Relaxed structures from a DFT study of the etch step (*O)2SiF2 + HF(g) + H2O(g) → (*O)SiF3 + *OH + H2O(g) (HF breaking the Si-O back bond, with H2O as the proton's relay) on amorphous SiO2 with 4.1 OH per nm²

They can include metastable forms and reference structures, such as a clean host or a free molecule. Learned potentials proposed many of the starting structures, and made any amorphous part.

A slab (F3H13O59Si29), relaxed in r2SCAN+rVV10 with the first 34 atoms held:
104
Lattice="12.0481 0 0 -0.1842 12.0409 0 0 0 25" pbc="T T F"
H 6.495 8.504 6
H 1.397 2.37 6.221
H 5.891 4.253 6.189
H 11.44 11.547 6.235
O 0.269 11.591 6.618
O 0.771 2.226 6.933
O 8.161 3.645 7.092
H 10.633 4.226 7.212
Si 6.606 3.958 7.436
Si 6.571 8.685 7.449
Si 0.771 0.764 7.654
O 7.192 10.182 7.744
H 2.94 4.14 7.884
Si 9.444 3.98 8.027
O 5.941 2.668 8.148
O 7.549 7.546 8.092
O 5.076 8.57 8.086
O 2.237 0.405 8.21
O 6.488 5.182 8.481
O 9.145 0.083 8.704
O 11.695 0.874 8.784
O 9.067 5.368 8.81
O 3.884 10.753 8.875
O 9.703 2.679 8.951
Si 7.654 6.183 8.968
Si 7.948 10.878 9.001
Si 3.326 0.06 9.347
Si 10.2 1.178 9.301
Si 4.285 9.267 9.312
O 8.806 9.659 9.647
O 2.968 8.441 9.835
O 6.863 11.426 10.101
O 5.329 9.28 10.562
O 2.308 11.819 10.685
Si 3.018 4.296 9.329
O 3.015 5.89 9.467
O 4.468 1.166 9.663
Si 5.365 2.515 9.665
O 4.386 3.748 9.99
O 1.814 3.577 10.147
O 7.317 6.456 10.521
Si 2.852 7.023 10.577
O 6.533 2.624 10.794
O 10.355 1.101 10.9
Si 9.187 9.491 11.222
O 1.41 6.776 11.284
O 10.663 10.036 11.504
O 11.75 3.272 11.557
O 4.131 7.039 11.587
O 9.048 3.189 11.74
Si 1.315 3.315 11.668
O 9.011 7.976 11.739
Si 7.095 11.505 11.708
Si 10.457 2.37 11.913
Si 4.974 8.402 11.923
O 7.965 0.873 12.039
Si 7.618 2.446 11.988
Si 7.672 7.089 11.956
Si 1.997 0.277 12.135
O 8.147 10.357 12.103
O 1.997 1.924 12.235
O 0.309 11.829 12.367
O 6.409 7.949 12.519
O 1.752 4.567 12.634
O 5.844 11.366 12.722
Si 1.201 6.11 12.756
Si 11.396 10.621 12.823
O 4.003 9.269 12.874
O 8.007 5.941 13.036
O 2.75 11.627 13.264
O 10.713 1.842 13.399
O 11.751 6.059 13.38
O 0.225 9.37 13.351
O 7.115 2.81 13.486
O 1.942 7.201 13.719
H 3.344 2.339 13.878
O 10.322 11.26 13.874
Si 3.368 10.285 13.967
Si 1.132 8.482 14.364
Si 5.939 11.346 14.382
Si 10.296 0.736 14.5
F 9.295 4.201 14.46
Si 8.642 5.636 14.469
H 8 10.46 14.518
O 8.732 1.011 14.827
O 3.413 2.578 14.812
O 6.171 0.833 14.903
Si 7.38 1.919 14.852
O 9.761 6.682 14.941
O 2.272 9.505 14.876
O 7.121 10.391 14.903
O 4.545 10.764 14.943
Si 11.371 6.418 14.953
H 4.036 1.952 15.205
H 2.049 2.751 15.301
O 0.081 7.8 15.392
F 1.094 2.909 15.523
F 7.476 5.582 15.534
O 11.233 0.858 15.795
H 11.863 1.589 15.84
H 0.219 4.463 15.753
O 11.724 5.236 15.965
H 7.224 3.781 16.123
O 7.271 2.823 16.168

A slab (F3H13O59Si29), relaxed in r2SCAN+rVV10 with the first 34 atoms held:
104
Lattice="12.0481 0 0 -0.1842 12.0409 0 0 0 25" pbc="T T F"
H 6.495 8.504 6
H 1.397 2.37 6.221
H 5.891 4.253 6.189
H 11.44 11.547 6.235
O 0.269 11.591 6.618
O 0.771 2.226 6.933
O 8.161 3.645 7.092
H 10.633 4.226 7.212
Si 6.606 3.958 7.436
Si 6.571 8.685 7.449
Si 0.771 0.764 7.654
O 7.192 10.182 7.744
H 2.94 4.14 7.884
Si 9.444 3.98 8.027
O 5.941 2.668 8.148
O 7.549 7.546 8.092
O 5.076 8.57 8.086
O 2.237 0.405 8.21
O 6.488 5.182 8.481
O 9.145 0.083 8.704
O 11.695 0.874 8.784
O 9.067 5.368 8.81
O 3.884 10.753 8.875
O 9.703 2.679 8.951
Si 7.654 6.183 8.968
Si 7.948 10.878 9.001
Si 3.326 0.06 9.347
Si 10.2 1.178 9.301
Si 4.285 9.267 9.312
O 8.806 9.659 9.647
O 2.968 8.441 9.835
O 6.863 11.426 10.101
O 5.329 9.28 10.562
O 2.308 11.819 10.685
Si 3.015 4.294 9.329
O 3.01 5.888 9.468
O 4.468 1.165 9.662
Si 5.362 2.515 9.662
O 4.384 3.747 9.988
O 1.811 3.567 10.143
O 7.319 6.456 10.522
Si 2.851 7.022 10.578
O 6.539 2.625 10.78
O 10.348 1.095 10.901
Si 9.188 9.492 11.222
O 1.411 6.778 11.285
O 10.664 10.036 11.509
O 11.747 3.259 11.56
O 4.134 7.037 11.583
O 9.048 3.184 11.747
Si 1.312 3.312 11.665
O 9.01 7.979 11.742
Si 7.092 11.506 11.707
Si 10.454 2.36 11.919
Si 4.974 8.4 11.923
O 7.954 0.876 12.049
Si 7.611 2.452 11.983
Si 7.673 7.089 11.957
Si 2.002 0.274 12.138
O 8.151 10.364 12.106
O 1.992 1.922 12.243
O 0.315 11.821 12.37
O 6.411 7.95 12.519
O 1.745 4.567 12.625
O 5.84 11.356 12.718
Si 1.205 6.112 12.758
Si 11.401 10.616 12.827
O 4.002 9.266 12.874
O 8.015 5.944 13.037
O 2.757 11.627 13.264
O 10.707 1.826 13.406
O 11.753 6.081 13.376
O 0.215 9.363 13.367
O 7.09 2.831 13.469
O 1.953 7.206 13.711
H 3.224 2.391 13.827
O 10.33 11.262 13.882
Si 3.371 10.282 13.969
Si 1.14 8.475 14.368
H 7.98 10.422 14.437
Si 5.935 11.351 14.376
Si 10.256 0.725 14.498
F 9.266 4.185 14.469
Si 8.636 5.63 14.474
O 3.679 2.798 14.575
O 8.706 1.056 14.827
Si 7.341 1.945 14.836
O 6.15 0.843 14.886
O 2.273 9.507 14.878
O 7.139 10.425 14.903
O 4.551 10.756 14.944
H 4.194 2.101 15
Si 11.376 6.41 14.958
O 9.766 6.657 14.959
H 2.8 3.785 15.319
O 0.103 7.782 15.404
F 7.464 5.601 15.532
F 2.246 4.467 15.74
O 11.179 0.79 15.817
O 11.696 5.177 15.928
H 0.562 4.847 15.967
H 7.131 3.803 16.098
O 7.23 2.849 16.152
H 11.079 1.536 16.413

A slab (F3H13O59Si29), relaxed in r2SCAN+rVV10 with the first 34 atoms held:
104
Lattice="12.0481 0 0 -0.1842 12.0409 0 0 0 25" pbc="T T F"
H 6.495 8.504 6
H 1.397 2.37 6.221
H 5.891 4.253 6.189
H 11.44 11.547 6.235
O 0.269 11.591 6.618
O 0.771 2.226 6.933
O 8.161 3.645 7.092
H 10.633 4.226 7.212
Si 6.606 3.958 7.436
Si 6.571 8.685 7.449
Si 0.771 0.764 7.654
O 7.192 10.182 7.744
H 2.94 4.14 7.884
Si 9.444 3.98 8.027
O 5.941 2.668 8.148
O 7.549 7.546 8.092
O 5.076 8.57 8.086
O 2.237 0.405 8.21
O 6.488 5.182 8.481
O 9.145 0.083 8.704
O 11.695 0.874 8.784
O 9.067 5.368 8.81
O 3.884 10.753 8.875
O 9.703 2.679 8.951
Si 7.654 6.183 8.968
Si 7.948 10.878 9.001
Si 3.326 0.06 9.347
Si 10.2 1.178 9.301
Si 4.285 9.267 9.312
O 8.806 9.659 9.647
O 2.968 8.441 9.835
O 6.863 11.426 10.101
O 5.329 9.28 10.562
O 2.308 11.819 10.685
Si 3.012 4.296 9.328
O 3.02 5.893 9.457
O 4.472 1.163 9.659
Si 5.362 2.515 9.665
O 4.377 3.744 9.988
O 1.797 3.602 10.149
O 7.31 6.459 10.52
Si 2.858 7.021 10.569
O 6.535 2.637 10.788
O 10.343 1.094 10.903
Si 9.184 9.489 11.223
O 1.412 6.785 11.272
O 10.663 10.022 11.508
O 11.73 3.272 11.559
O 4.133 7.034 11.582
Si 1.299 3.308 11.665
O 8.998 7.975 11.748
Si 7.085 11.501 11.709
O 9.043 3.179 11.772
Si 10.45 2.356 11.923
Si 4.964 8.405 11.923
O 7.939 0.875 12.045
Si 7.599 2.45 11.998
Si 7.655 7.092 11.955
Si 2.005 0.285 12.137
O 8.156 10.368 12.106
O 1.963 1.92 12.21
O 0.317 11.816 12.348
O 6.4 7.958 12.522
O 1.701 4.569 12.642
Si 1.183 6.114 12.731
O 5.836 11.332 12.717
Si 11.415 10.614 12.811
O 3.976 9.255 12.869
O 7.97 5.934 13.035
O 11.704 6.103 13.318
O 0.231 9.351 13.341
O 2.738 11.609 13.263
O 10.728 1.828 13.413
O 7.089 2.821 13.489
O 1.919 7.177 13.727
O 10.375 11.256 13.894
Si 3.363 10.281 13.968
Si 1.14 8.479 14.359
Si 5.928 11.335 14.379
Si 10.274 0.718 14.504
F 9.266 4.273 14.548
Si 8.561 5.689 14.494
H 7.982 10.441 14.485
O 8.708 0.996 14.781
Si 7.353 1.906 14.836
O 6.16 0.82 14.884
Si 11.312 6.489 14.862
O 9.713 6.747 14.909
O 2.272 9.491 14.886
O 7.119 10.384 14.903
O 4.548 10.727 14.944
O 0.067 7.8 15.386
H 11.676 4.371 15.488
F 7.442 5.758 15.583
O 11.134 0.869 15.855
O 11.708 5.256 15.867
O 7.338 2.864 16.121
H 10.718 1.358 16.58
H 8.021 2.663 16.78
H 10.658 5.101 17.327
F 9.608 2.452 17.602
H 9.786 3.417 17.804
H 9.223 5.335 17.89
O 10.019 4.805 18.006

A slab (F3H13O59Si29), relaxed in r2SCAN+rVV10 with the first 34 atoms held:
104
Lattice="12.0481 0 0 -0.1842 12.0409 0 0 0 25" pbc="T T F"
H 6.495 8.504 6
H 1.397 2.37 6.221
H 5.891 4.253 6.189
H 11.44 11.547 6.235
O 0.269 11.591 6.618
O 0.771 2.226 6.933
O 8.161 3.645 7.092
H 10.633 4.226 7.212
Si 6.606 3.958 7.436
Si 6.571 8.685 7.449
Si 0.771 0.764 7.654
O 7.192 10.182 7.744
H 2.94 4.14 7.884
Si 9.444 3.98 8.027
O 5.941 2.668 8.148
O 7.549 7.546 8.092
O 5.076 8.57 8.086
O 2.237 0.405 8.21
O 6.488 5.182 8.481
O 9.145 0.083 8.704
O 11.695 0.874 8.784
O 9.067 5.368 8.81
O 3.884 10.753 8.875
O 9.703 2.679 8.951
Si 7.654 6.183 8.968
Si 7.948 10.878 9.001
Si 3.326 0.06 9.347
Si 10.2 1.178 9.301
Si 4.285 9.267 9.312
O 8.806 9.659 9.647
O 2.968 8.441 9.835
O 6.863 11.426 10.101
O 5.329 9.28 10.562
O 2.308 11.819 10.685
Si 3.008 4.297 9.331
O 3.012 5.892 9.472
O 4.471 1.164 9.659
Si 5.362 2.515 9.665
O 4.375 3.742 9.989
O 1.792 3.606 10.155
O 7.306 6.461 10.518
Si 2.856 7.026 10.58
O 6.532 2.631 10.795
O 10.338 1.088 10.904
Si 9.197 9.482 11.213
O 1.414 6.802 11.293
O 10.69 10 11.465
O 11.725 3.264 11.57
O 4.134 7.04 11.59
Si 1.294 3.314 11.671
O 9.011 7.967 11.735
Si 7.097 11.482 11.718
O 9.042 3.167 11.779
Si 10.449 2.344 11.928
Si 7.661 7.099 11.948
Si 4.969 8.41 11.926
Si 7.597 2.44 12.002
Si 2.004 0.295 12.131
O 7.931 0.867 12.071
O 8.186 10.369 12.084
O 1.966 1.929 12.213
O 0.313 11.829 12.326
O 6.405 7.958 12.521
O 1.681 4.577 12.649
Si 1.168 6.123 12.747
O 5.854 11.297 12.735
Si 11.43 10.602 12.764
O 3.975 9.258 12.874
O 7.985 5.935 13.021
O 11.69 6.157 13.328
O 0.272 9.36 13.297
O 2.729 11.619 13.262
O 10.727 1.798 13.417
O 7.1 2.823 13.5
O 1.921 7.167 13.756
O 10.384 11.219 13.856
Si 3.369 10.298 13.965
Si 1.155 8.492 14.338
Si 5.956 11.317 14.397
Si 10.255 0.662 14.466
F 9.329 4.273 14.502
Si 8.598 5.678 14.467
O 7.185 10.392 14.811
O 6.196 0.806 14.909
O 8.743 1.043 14.85
Si 7.365 1.911 14.85
Si 11.313 6.51 14.892
O 9.706 6.753 14.922
O 2.272 9.509 14.886
O 4.542 10.754 14.944
O 0.04 7.875 15.375
F 7.438 5.63 15.529
H 11.482 4.45 15.721
H 7.642 10.451 15.674
O 11.168 0.694 15.823
O 11.793 5.341 15.895
H 6.951 3.7 16.148
O 7.377 2.841 16.161
H 11.252 9.348 16.445
H 11.242 10.912 16.483
H 10.84 1.225 16.552
O 10.942 10.114 16.948
H 9.489 10.287 17.02
F 8.531 10.519 17.064

A slab (F3H11O58Si29), relaxed in r2SCAN+rVV10 with the first 34 atoms held:
101
Lattice="12.0481 0 0 -0.1842 12.0409 0 0 0 25" pbc="T T F"
H 6.495 8.504 6
H 1.397 2.37 6.221
H 5.891 4.253 6.189
H 11.44 11.547 6.235
O 0.269 11.591 6.618
O 0.771 2.226 6.933
O 8.161 3.645 7.092
H 10.633 4.226 7.212
Si 6.606 3.958 7.436
Si 6.571 8.685 7.449
Si 0.771 0.764 7.654
O 7.192 10.182 7.744
H 2.94 4.14 7.884
Si 9.444 3.98 8.027
O 5.941 2.668 8.148
O 7.549 7.546 8.092
O 5.076 8.57 8.086
O 2.237 0.405 8.21
O 6.488 5.182 8.481
O 9.145 0.083 8.704
O 11.695 0.874 8.784
O 9.067 5.368 8.81
O 3.884 10.753 8.875
O 9.703 2.679 8.951
Si 7.654 6.183 8.968
Si 7.948 10.878 9.001
Si 3.326 0.06 9.347
Si 10.2 1.178 9.301
Si 4.285 9.267 9.312
O 8.806 9.659 9.647
O 2.968 8.441 9.835
O 6.863 11.426 10.101
O 5.329 9.28 10.562
O 2.308 11.819 10.685
Si 3.019 4.292 9.33
O 3.013 5.887 9.475
O 4.471 1.163 9.659
Si 5.363 2.511 9.659
O 4.389 3.744 9.992
O 1.81 3.576 10.142
O 7.293 6.46 10.506
Si 2.843 7.025 10.576
O 6.558 2.614 10.762
O 10.355 1.116 10.902
Si 9.162 9.465 11.228
O 1.386 6.792 11.266
O 10.635 10.007 11.538
O 11.738 3.302 11.551
O 4.113 7.044 11.596
Si 1.31 3.309 11.661
O 8.996 7.944 11.723
Si 7.092 11.508 11.715
O 9.057 3.213 11.779
Si 10.472 2.375 11.92
Si 4.984 8.392 11.926
O 7.995 0.872 12.031
Si 7.619 2.437 11.968
Si 7.666 7.041 11.962
Si 1.986 0.273 12.134
O 8.104 10.321 12.105
O 1.938 1.909 12.214
O 0.309 11.78 12.353
O 6.408 7.914 12.532
O 1.735 4.578 12.617
H 8.552 5.147 12.745
Si 1.177 6.112 12.727
O 5.844 11.429 12.742
Si 11.377 10.608 12.842
O 4.047 9.27 12.901
O 7.97 5.865 13.026
O 2.733 11.603 13.25
O 10.733 1.852 13.41
O 7.096 2.845 13.438
O 11.732 6.064 13.394
O 0.162 9.349 13.437
O 1.933 7.19 13.698
O 10.321 11.289 13.877
Si 3.383 10.298 13.968
Si 1.141 8.468 14.378
Si 5.927 11.454 14.406
Si 10.263 0.743 14.501
H 7.559 9.897 14.452
F 8.339 8.141 14.679
O 8.746 1.164 14.85
Si 7.369 2.021 14.837
O 2.294 9.485 14.87
O 7.2 10.638 14.946
O 4.54 10.823 14.944
O 6.187 0.924 14.96
Si 11.549 6.273 15.02
O 9.97 6.229 15.341
O 0.162 7.714 15.448
Si 8.658 7.024 15.741
O 11.199 0.789 15.815
H 7.172 3.989 15.879
O 0.143 5.046 15.851
F 7.433 6.052 15.872
O 7.368 3.066 16.058
H 1.073 5.069 16.083
H 11.078 1.513 16.432
F 8.824 7.74 17.12

A slab (F3H11O58Si29), relaxed in r2SCAN+rVV10 with the first 34 atoms held:
101
Lattice="12.0481 0 0 -0.1842 12.0409 0 0 0 25" pbc="T T F"
H 6.495 8.504 6
H 1.397 2.37 6.221
H 5.891 4.253 6.189
H 11.44 11.547 6.235
O 0.269 11.591 6.618
O 0.771 2.226 6.933
O 8.161 3.645 7.092
H 10.633 4.226 7.212
Si 6.606 3.958 7.436
Si 6.571 8.685 7.449
Si 0.771 0.764 7.654
O 7.192 10.182 7.744
H 2.94 4.14 7.884
Si 9.444 3.98 8.027
O 5.941 2.668 8.148
O 7.549 7.546 8.092
O 5.076 8.57 8.086
O 2.237 0.405 8.21
O 6.488 5.182 8.481
O 9.145 0.083 8.704
O 11.695 0.874 8.784
O 9.067 5.368 8.81
O 3.884 10.753 8.875
O 9.703 2.679 8.951
Si 7.654 6.183 8.968
Si 7.948 10.878 9.001
Si 3.326 0.06 9.347
Si 10.2 1.178 9.301
Si 4.285 9.267 9.312
O 8.806 9.659 9.647
O 2.968 8.441 9.835
O 6.863 11.426 10.101
O 5.329 9.28 10.562
O 2.308 11.819 10.685
Si 3.024 4.297 9.329
O 3.016 5.891 9.474
O 4.469 1.165 9.659
Si 5.361 2.512 9.656
O 4.394 3.751 9.991
O 1.821 3.579 10.142
O 7.284 6.454 10.511
Si 2.839 7.027 10.577
O 6.553 2.615 10.76
O 10.355 1.093 10.901
Si 9.16 9.466 11.232
O 1.38 6.792 11.262
O 11.747 3.292 11.526
O 10.633 10.002 11.549
O 4.106 7.048 11.601
O 9.069 3.189 11.71
Si 1.313 3.312 11.658
O 8.988 7.948 11.737
Si 7.084 11.507 11.713
Si 7.639 2.45 11.944
Si 10.477 2.373 11.898
Si 4.975 8.399 11.926
Si 7.664 7.041 11.965
Si 1.984 0.277 12.133
O 7.959 0.877 12.07
O 8.106 10.331 12.105
O 1.943 1.913 12.214
O 0.305 11.786 12.351
O 6.399 7.921 12.524
O 1.727 4.583 12.618
Si 1.171 6.12 12.728
O 5.823 11.406 12.721
Si 11.372 10.618 12.849
O 4.041 9.275 12.905
O 8.067 5.909 13.04
H 7.569 5.092 13.148
O 2.727 11.609 13.251
O 10.734 1.869 13.396
O 7.147 2.945 13.415
O 11.734 6.076 13.407
O 0.158 9.366 13.457
O 1.934 7.204 13.689
O 10.313 11.31 13.878
Si 3.383 10.308 13.971
Si 1.146 8.477 14.384
Si 5.919 11.483 14.379
Si 10.26 0.77 14.492
H 7.569 9.945 14.473
F 8.359 8.185 14.685
O 8.746 1.213 14.842
Si 7.372 2.067 14.806
O 6.178 0.978 14.867
O 2.301 9.492 14.877
O 7.202 10.699 14.941
O 4.542 10.852 14.939
Si 11.55 6.282 15.031
O 9.978 6.264 15.38
O 0.179 7.717 15.459
Si 8.647 7.044 15.729
O 11.193 0.817 15.809
F 7.422 6.057 15.793
H 7.171 4.015 15.919
O 0.129 5.047 15.864
H 1.072 5.025 16.033
O 7.325 3.078 16.054
H 11.084 1.556 16.411
F 8.736 7.729 17.13

A slab (F3H11O58Si29), relaxed in r2SCAN+rVV10 with the first 34 atoms held:
101
Lattice="12.0481 0 0 -0.1842 12.0409 0 0 0 25" pbc="T T F"
H 6.495 8.504 6
H 1.397 2.37 6.221
H 5.891 4.253 6.189
H 11.44 11.547 6.235
O 0.269 11.591 6.618
O 0.771 2.226 6.933
O 8.161 3.645 7.092
H 10.633 4.226 7.212
Si 6.606 3.958 7.436
Si 6.571 8.685 7.449
Si 0.771 0.764 7.654
O 7.192 10.182 7.744
H 2.94 4.14 7.884
Si 9.444 3.98 8.027
O 5.941 2.668 8.148
O 7.549 7.546 8.092
O 5.076 8.57 8.086
O 2.237 0.405 8.21
O 6.488 5.182 8.481
O 9.145 0.083 8.704
O 11.695 0.874 8.784
O 9.067 5.368 8.81
O 3.884 10.753 8.875
O 9.703 2.679 8.951
Si 7.654 6.183 8.968
Si 7.948 10.878 9.001
Si 3.326 0.06 9.347
Si 10.2 1.178 9.301
Si 4.285 9.267 9.312
O 8.806 9.659 9.647
O 2.968 8.441 9.835
O 6.863 11.426 10.101
O 5.329 9.28 10.562
O 2.308 11.819 10.685
Si 3.015 4.298 9.332
O 3.006 5.892 9.481
O 4.471 1.165 9.66
Si 5.361 2.515 9.662
O 4.385 3.748 9.989
O 1.807 3.588 10.151
O 7.291 6.484 10.498
Si 2.84 7.029 10.586
O 6.545 2.625 10.78
O 10.355 1.11 10.902
Si 9.168 9.462 11.227
O 1.388 6.796 11.286
O 11.73 3.3 11.548
O 10.653 9.987 11.52
O 4.113 7.049 11.601
Si 1.301 3.316 11.667
Si 7.099 11.514 11.708
O 9.055 3.215 11.777
O 8.985 7.951 11.751
Si 10.466 2.373 11.914
Si 4.981 8.399 11.93
O 7.999 0.878 12.017
Si 7.619 2.443 11.977
Si 7.649 7.043 11.967
Si 1.992 0.281 12.134
O 8.136 10.35 12.107
O 1.935 1.915 12.214
O 0.311 11.787 12.345
O 6.404 7.927 12.537
O 1.698 4.581 12.637
O 5.856 11.429 12.736
H 8.569 5.188 12.786
Si 1.167 6.121 12.751
Si 11.407 10.586 12.815
O 4.034 9.284 12.89
O 7.907 5.851 13.014
O 2.736 11.617 13.257
O 10.727 1.844 13.404
O 11.701 6.114 13.384
O 0.215 9.341 13.392
O 7.132 2.812 13.471
O 1.938 7.184 13.72
O 10.345 11.246 13.869
Si 3.388 10.307 13.969
Si 1.168 8.477 14.381
H 7.947 10.379 14.4
Si 5.945 11.4 14.399
Si 10.303 0.709 14.48
O 8.762 1.036 14.828
Si 7.415 1.949 14.843
O 2.306 9.5 14.882
O 7.125 10.427 14.896
O 4.55 10.812 14.95
O 6.222 0.869 14.964
Si 11.391 6.437 14.96
O 9.804 6.722 15.128
O 0.156 7.775 15.449
O 11.251 0.765 15.785
O 11.838 5.132 15.809
H 7.209 3.873 15.962
F 7.494 5.835 15.993
O 7.495 2.964 16.086
H 11.215 1.546 16.34
Si 8.725 6.762 16.3
F 8.194 8.208 16.529
H -0.075 5.23 16.753
F 9.373 6.244 17.636

A slab (F3H11O58Si29), relaxed in r2SCAN+rVV10 with the first 34 atoms held:
101
Lattice="12.0481 0 0 -0.1842 12.0409 0 0 0 25" pbc="T T F"
H 6.495 8.504 6
H 1.397 2.37 6.221
H 5.891 4.253 6.189
H 11.44 11.547 6.235
O 0.269 11.591 6.618
O 0.771 2.226 6.933
O 8.161 3.645 7.092
H 10.633 4.226 7.212
Si 6.606 3.958 7.436
Si 6.571 8.685 7.449
Si 0.771 0.764 7.654
O 7.192 10.182 7.744
H 2.94 4.14 7.884
Si 9.444 3.98 8.027
O 5.941 2.668 8.148
O 7.549 7.546 8.092
O 5.076 8.57 8.086
O 2.237 0.405 8.21
O 6.488 5.182 8.481
O 9.145 0.083 8.704
O 11.695 0.874 8.784
O 9.067 5.368 8.81
O 3.884 10.753 8.875
O 9.703 2.679 8.951
Si 7.654 6.183 8.968
Si 7.948 10.878 9.001
Si 3.326 0.06 9.347
Si 10.2 1.178 9.301
Si 4.285 9.267 9.312
O 8.806 9.659 9.647
O 2.968 8.441 9.835
O 6.863 11.426 10.101
O 5.329 9.28 10.562
O 2.308 11.819 10.685
Si 3.014 4.299 9.333
O 3.018 5.895 9.47
O 4.473 1.163 9.659
Si 5.366 2.514 9.671
O 4.383 3.746 9.987
O 1.803 3.609 10.162
O 7.287 6.442 10.522
Si 2.843 7.024 10.581
O 6.521 2.622 10.824
O 10.327 1.075 10.901
Si 9.198 9.459 11.214
O 1.399 6.796 11.282
O 11.711 3.261 11.528
O 10.693 9.948 11.498
O 4.127 7.042 11.59
Si 1.276 3.321 11.67
O 8.981 7.94 11.72
Si 7.105 11.472 11.713
O 9.041 3.165 11.764
Si 10.447 2.34 11.914
Si 7.621 7.102 11.945
Si 4.938 8.424 11.916
Si 7.608 2.433 12.019
Si 1.991 0.293 12.131
O 7.928 0.854 12.087
O 8.185 10.35 12.089
O 1.934 1.925 12.212
O 0.315 11.786 12.323
O 6.385 8.01 12.515
O 1.633 4.585 12.653
O 5.859 11.27 12.726
Si 1.14 6.141 12.753
Si 11.437 10.565 12.794
O 3.95 9.277 12.856
O 7.798 5.975 13.106
O 11.669 6.223 13.33
O 2.729 11.636 13.27
O 10.724 1.798 13.396
O 0.265 9.328 13.354
O 7.184 2.81 13.545
O 1.958 7.169 13.725
O 10.383 11.2 13.864
Si 3.352 10.305 13.962
Si 1.186 8.461 14.378
Si 5.956 11.288 14.382
Si 10.338 0.658 14.482
Si 7.269 5.993 14.614
O 9.694 7.452 14.663
F 5.91 5.218 14.755
Si 11.135 6.701 14.815
O 6.261 0.762 14.885
O 8.821 1.022 14.897
Si 7.439 1.861 14.872
H 9.669 8.374 14.936
H 7.098 9.444 14.857
O 2.296 9.501 14.9
O 7.188 10.4 14.931
O 4.549 10.734 14.934
F 6.981 7.429 15.2
O 0.153 7.788 15.433
F 8.263 5.268 15.589
O 11.33 0.711 15.755
O 11.039 5.408 15.769
H 10.163 5.143 16.059
O 7.409 2.756 16.21
H 11.315 1.488 16.317
H 6.689 3.38 16.318
